Relaxed structures: Pnma CaSnO3(010) on Fm-3m Ba2MgWO6(100)

1 cell of CaSnO3(010) on 1 of Ba2MgWO6(100), with [100] along [011]; the film is strained by +3.6% and +0.5% in the plane and −1.2% along its normal. The learned potential PET-MAD placed the film on the substrate, for up to three pairs of terminations. DFT then relaxed up to 6 Å on each side of the interface, with the rest of the substrate held and the rest of the film rigid, and the same atoms of each slab alone.

The interface (10 Ba, 10 Ca, 5 Mg, 60 O, 10 Sn and 5 W atoms), relaxed in r2SCAN+rVV10:
100
Lattice="5.7104 0 0 0 5.7104 0 0 0 51.2" pbc="T T F"
O 1.333 1.329 6.695
O 4.382 1.331 6.702
Mg 2.857 2.856 6.714
O 1.334 4.377 6.701
O 4.381 4.378 6.699
W 0.002 5.709 6.876
Ba 2.858 0.002 8.656
Ba 0.002 2.855 8.658
O 0.004 5.709 8.706
O 2.855 2.853 8.798
O 1.493 1.492 10.739
O 4.216 1.49 10.74
W 2.855 2.855 10.733
O 1.493 4.217 10.74
O 4.219 4.215 10.738
Mg 5.71 5.71 10.788
O 2.855 2.855 12.669
O 0 0 12.847
Ba 2.855 0 12.758
Ba 0 2.855 12.758
W 0 0 14.777
O 1.365 1.365 14.777
O 4.346 1.365 14.777
Mg 2.855 2.855 14.777
O 1.365 4.346 14.777
O 4.346 4.346 14.777
O 0 0 16.707
Ba 2.855 0 16.796
Ba 0 2.855 16.796
O 2.855 2.855 16.884
Mg 0 0 18.814
O 1.49 1.49 18.814
O 4.22 1.49 18.814
W 2.855 2.855 18.814
O 1.49 4.22 18.814
O 4.22 4.22 18.814
O 2.856 2.867 20.742
Ba 5.71 2.861 20.834
Ba 2.853 5.707 20.834
O 0.002 5.681 20.925
W 5.707 0.017 22.832
O 4.339 1.343 22.8
O 1.341 1.374 22.8
Mg 2.853 2.841 22.91
O 1.359 4.365 22.888
O 4.362 4.352 22.89
O 0.018 0.12 24.831
Ba 5.685 2.866 24.867
Ba 2.832 5.704 24.864
O 2.899 2.68 24.953
O 1.235 4.066 26.775
O 4.101 4.539 26.783
Sn 2.916 2.878 26.972
Sn 0.057 5.682 27.029
O 1.677 1.205 27.287
O 4.562 1.637 27.289
Ca 3.16 0.012 28.919
Ca 0.316 2.818 28.925
O 2.704 3.382 28.948
O 5.549 5.146 28.981
O 1.757 1.132 30.463
O 4.615 1.703 30.472
Sn 2.911 2.833 30.893
Sn 0.054 5.71 30.904
O 1.22 3.994 31.299
O 4.071 4.546 31.305
O 0.295 0.591 32.835
O 3.138 2.246 32.835
Ca 5.495 2.903 32.834
Ca 2.645 5.635 32.834
O 1.223 3.996 34.37
O 4.08 4.548 34.367
Sn 2.919 2.846 34.784
Sn 0.064 5.7 34.782
O 1.759 1.143 35.201
O 4.613 1.694 35.196
Ca 3.197 0.059 36.731
Ca 0.341 2.787 36.731
O 2.698 3.446 36.731
O 5.545 5.101 36.73
O 1.761 1.14 38.263
O 4.613 1.692 38.264
Sn 2.919 2.845 38.678
Sn 0.066 5.7 38.679
O 1.225 3.996 39.091
O 4.08 4.549 39.096
O 0.295 0.594 40.624
O 3.148 2.244 40.624
Ca 5.489 2.903 40.602
Ca 2.638 5.646 40.6
O 1.181 3.961 42.154
O 4.038 4.586 42.155
Sn 0.079 0.016 42.576
Sn 2.931 2.821 42.577
O 1.818 1.086 42.961
O 4.671 1.75 42.959
Ca 0.397 3.029 44.279
Ca 3.253 5.516 44.275
O 2.666 3.358 44.501
O 5.522 5.187 44.5

The strained slab of Pnma CaSnO3(010) alone (10 Ca, 30 O and 10 Sn atoms), relaxed in r2SCAN+rVV10:
50
Lattice="5.7104 0 0 0 5.7104 0 0 0 32" pbc="T T F"
O 1.196 3.943 7.09
O 4.052 4.606 7.09
Sn 2.94 2.943 7.461
Sn 0.085 5.606 7.462
O 1.625 1.241 7.766
O 4.48 1.599 7.767
Ca 3.168 0.086 9.286
Ca 0.312 2.753 9.287
O 2.69 3.452 9.39
O 5.545 5.098 9.39
O 1.732 1.159 10.858
O 4.588 1.681 10.864
Sn 2.906 2.848 11.32
Sn 0.053 5.702 11.321
O 1.236 4.018 11.749
O 4.092 4.532 11.748
O 0.294 0.594 13.255
O 3.137 2.25 13.254
Ca 5.494 2.907 13.254
Ca 2.644 5.638 13.254
O 1.222 4 14.79
O 4.079 4.551 14.787
Sn 2.919 2.85 15.203
Sn 0.063 5.704 15.201
O 1.758 1.147 15.62
O 4.612 1.698 15.615
O 5.544 5.104 17.15
Ca 3.197 0.062 17.15
Ca 0.34 2.791 17.15
O 2.698 3.45 17.151
O 1.76 1.144 18.683
O 4.612 1.696 18.684
Sn 2.918 2.849 19.098
Sn 0.065 5.704 19.099
O 1.224 4 19.511
O 4.08 4.553 19.516
O 0.294 0.598 21.043
O 3.147 2.247 21.044
Ca 5.488 2.907 21.021
Ca 2.637 5.65 21.02
O 1.18 3.964 22.573
O 4.037 4.59 22.574
Sn 0.078 0.02 22.995
Sn 2.93 2.825 22.996
O 1.817 1.09 23.381
O 4.67 1.754 23.379
Ca 0.397 3.033 24.698
Ca 3.253 5.519 24.695
O 2.665 3.362 24.92
O 5.521 5.191 24.919

The interface (10 Ba, 10 Ca, 5 Mg, 60 O, 10 Sn and 5 W atoms), relaxed in r2SCAN+rVV10:
100
Lattice="5.7104 0 0 0 5.7104 0 0 0 51.2" pbc="T T F"
O 5.702 5.709 6.573
Ba 2.865 0.004 6.757
Ba 0.002 2.854 6.756
O 2.856 2.852 6.786
Mg 0 0 8.617
O 1.496 1.495 8.711
O 4.215 1.493 8.713
W 2.856 2.856 8.716
O 1.496 4.214 8.71
O 4.217 4.213 8.709
O 2.856 2.855 10.648
Ba 2.857 0.002 10.744
Ba 0 2.856 10.744
O 0.001 5.708 10.837
W 0 0 12.758
O 1.365 1.365 12.758
O 4.346 1.365 12.758
Mg 2.855 2.855 12.758
O 1.365 4.346 12.758
O 4.346 4.346 12.758
O 0 0 14.688
Ba 2.855 0 14.777
Ba 0 2.855 14.777
O 2.855 2.855 14.866
Mg 0 0 16.796
O 1.49 1.49 16.796
O 4.22 1.49 16.796
W 2.855 2.855 16.796
O 1.49 4.22 16.796
O 4.22 4.22 16.796
O 2.855 2.855 18.726
Ba 2.855 0 18.815
Ba 0 2.855 18.815
O 0 0 18.904
W 5.708 0.016 20.838
O 1.359 1.375 20.804
O 4.338 1.363 20.802
Mg 2.855 2.85 20.832
O 4.352 4.348 20.865
O 1.365 4.356 20.867
Ba 2.845 0.012 22.846
O 0.002 0.091 22.765
Ba 5.709 2.86 22.848
O 2.876 2.719 22.957
O 1.425 4.144 24.692
O 4.142 4.305 24.705
W 2.877 2.909 24.864
Mg 0.064 5.693 24.919
O 1.601 1.452 25.08
O 4.295 1.617 25.113
Ca 3.195 0.025 26.75
Ca 0.235 2.875 26.76
O 2.742 3.336 26.77
O 5.526 5.169 26.811
O 1.764 1.12 28.287
O 4.599 1.712 28.302
Sn 0.042 5.697 28.706
Sn 2.89 2.811 28.753
O 1.201 3.96 29.108
O 4.043 4.523 29.139
O 0.277 0.565 30.651
O 3.131 2.201 30.676
Ca 5.475 2.889 30.651
Ca 2.621 5.607 30.66
O 1.203 3.968 32.19
O 4.061 4.52 32.186
Sn 2.9 2.819 32.603
Sn 0.045 5.673 32.601
O 1.739 1.116 33.02
O 4.594 1.666 33.015
Ca 3.178 0.031 34.55
Ca 0.322 2.759 34.55
O 5.526 5.073 34.549
O 2.679 3.419 34.55
O 1.742 1.112 36.082
O 4.593 1.664 36.084
Sn 2.9 2.817 36.497
Sn 0.047 5.673 36.498
O 1.206 3.968 36.91
O 4.061 4.521 36.915
O 0.276 0.563 38.447
O 3.118 2.219 38.446
Ca 5.476 2.875 38.446
Ca 2.626 5.607 38.446
O 1.203 3.968 39.982
O 4.061 4.52 39.978
Sn 2.891 2.815 40.389
Sn 0.038 5.673 40.388
O 1.73 1.115 40.837
O 4.585 1.665 40.831
O 2.671 3.416 42.321
O 5.526 5.075 42.322
Ca 3.153 0.041 42.42
Ca 0.298 2.738 42.417
O 1.618 1.205 43.936
O 4.469 1.572 43.933
Sn 2.93 2.908 44.255
Sn 0.075 5.581 44.255
O 1.182 3.908 44.622
O 4.039 4.581 44.626

The strained slab of Pnma CaSnO3(010) alone (10 Ca, 30 O and 10 Sn atoms), relaxed in r2SCAN+rVV10:
50
Lattice="5.7104 0 0 0 5.7104 0 0 0 32" pbc="T T F"
O 2.646 3.333 7.083
O 5.501 5.15 7.082
Ca 0.385 2.999 7.312
Ca 3.241 5.484 7.312
O 1.8 1.056 8.62
O 4.655 1.716 8.621
Sn 2.919 2.789 9.001
Sn 0.065 5.694 9
O 1.173 3.933 9.429
O 4.029 4.551 9.428
O 0.28 0.559 10.957
O 3.133 2.215 10.957
Ca 5.473 2.873 10.976
Ca 2.62 5.611 10.975
O 1.207 3.965 12.486
O 4.064 4.516 12.483
Sn 2.904 2.815 12.899
Sn 0.049 5.67 12.898
O 1.743 1.112 13.316
O 4.598 1.663 13.311
Ca 3.182 0.028 14.847
Ca 0.326 2.756 14.847
O 2.683 3.415 14.847
O 5.529 5.07 14.846
O 1.746 1.109 16.379
O 4.597 1.661 16.38
Sn 2.904 2.814 16.794
Sn 0.05 5.669 16.795
O 1.209 3.965 17.207
O 4.065 4.518 17.212
O 0.28 0.559 18.743
O 3.122 2.215 18.743
Ca 5.479 2.872 18.742
Ca 2.63 5.604 18.743
O 1.207 3.965 20.279
O 4.064 4.516 20.275
Sn 2.895 2.812 20.686
Sn 0.042 5.669 20.685
O 1.733 1.112 21.134
O 4.589 1.661 21.127
O 2.675 3.412 22.618
O 5.53 5.071 22.618
Ca 3.157 0.038 22.716
Ca 0.302 2.735 22.714
O 1.622 1.202 24.233
O 4.473 1.568 24.23
Sn 2.933 2.905 24.552
Sn 0.078 5.578 24.552
O 1.185 3.904 24.919
O 4.042 4.578 24.923

The interface (10 Ba, 10 Ca, 5 Mg, 60 O, 10 Sn and 5 W atoms), relaxed in r2SCAN+rVV10:
100
Lattice="5.7104 0 0 0 5.7104 0 0 0 51.2" pbc="T T F"
O 5.702 5.709 6.537
Ba 2.865 0.004 6.721
Ba 0.002 2.854 6.72
O 2.856 2.852 6.75
Mg 0 0 8.581
O 1.496 1.495 8.675
O 4.215 1.493 8.677
W 2.856 2.856 8.68
O 1.496 4.214 8.674
O 4.217 4.213 8.673
O 2.856 2.855 10.612
Ba 2.857 0.002 10.708
Ba 0 2.856 10.708
O 0.001 5.708 10.8
W 0 0 12.722
O 1.365 1.365 12.722
O 4.346 1.365 12.722
Mg 2.855 2.855 12.722
O 1.365 4.346 12.722
O 4.346 4.346 12.722
O 0 0 14.652
Ba 2.855 0 14.741
Ba 0 2.855 14.741
O 2.855 2.855 14.83
Mg 0 0 16.76
O 1.49 1.49 16.76
O 4.22 1.49 16.76
W 2.855 2.855 16.76
O 1.49 4.22 16.76
O 4.22 4.22 16.76
O 2.855 2.855 18.69
Ba 2.855 0 18.779
Ba 0 2.855 18.779
O 0 0 18.868
O 1.364 1.362 20.816
O 4.349 1.358 20.782
Mg 2.856 2.853 20.773
O 1.363 4.347 20.78
O 4.347 4.343 20.815
W 0 5.708 20.801
O 0.001 5.705 22.734
Ba 0.001 2.851 22.834
Ba 2.855 5.706 22.837
O 2.856 2.85 22.864
O 4.195 1.525 24.642
O 1.522 4.168 24.647
W 2.858 2.849 24.757
Mg 5.706 5.709 24.862
O 1.509 1.46 25.039
O 4.217 4.223 25.041
O 2.863 2.84 26.761
O 0.019 5.686 27.004
Sn 1.445 1.384 27.189
Sn 4.332 4.245 27.197
O 0.037 2.834 27.429
O 2.898 5.682 27.561
Ca 1.595 4.157 29.001
Ca 4.249 1.427 29.076
O 1.712 1.833 29.136
O 3.954 3.754 29.134
O 0.286 5.367 30.527
O 3.212 0.254 30.794
Sn 1.448 1.321 31.065
Sn 4.277 4.237 31.067
O 5.476 2.511 31.36
O 2.624 3.042 31.518
O 1.677 0.734 33.003
Ca 4.034 1.391 33.002
Ca 1.185 4.123 33.002
O 4.545 4.789 33.003
O 5.473 2.484 34.538
O 2.619 3.036 34.535
Sn 4.314 4.189 34.95
Sn 1.459 1.334 34.952
O 3.153 0.182 35.364
O 0.298 5.342 35.369
Ca 4.591 1.275 36.899
O 1.238 1.934 36.899
O 4.084 3.589 36.898
Ca 1.737 4.257 36.899
O 3.152 0.18 38.433
O 0.3 5.338 38.431
Sn 1.459 1.333 38.846
Sn 4.316 4.188 38.847
O 5.475 2.484 39.259
O 2.62 3.037 39.264
O 1.687 0.732 40.792
Ca 4.028 1.391 40.77
Ca 1.177 4.134 40.768
O 4.545 4.793 40.791
O 5.431 2.449 42.322
O 2.578 3.074 42.323
Sn 1.47 1.309 42.745
Sn 4.329 4.214 42.743
O 3.21 0.238 43.127
O 0.357 5.284 43.129
Ca 4.647 1.517 44.447
Ca 1.793 4.003 44.443
O 1.205 1.846 44.669
O 4.061 3.675 44.668
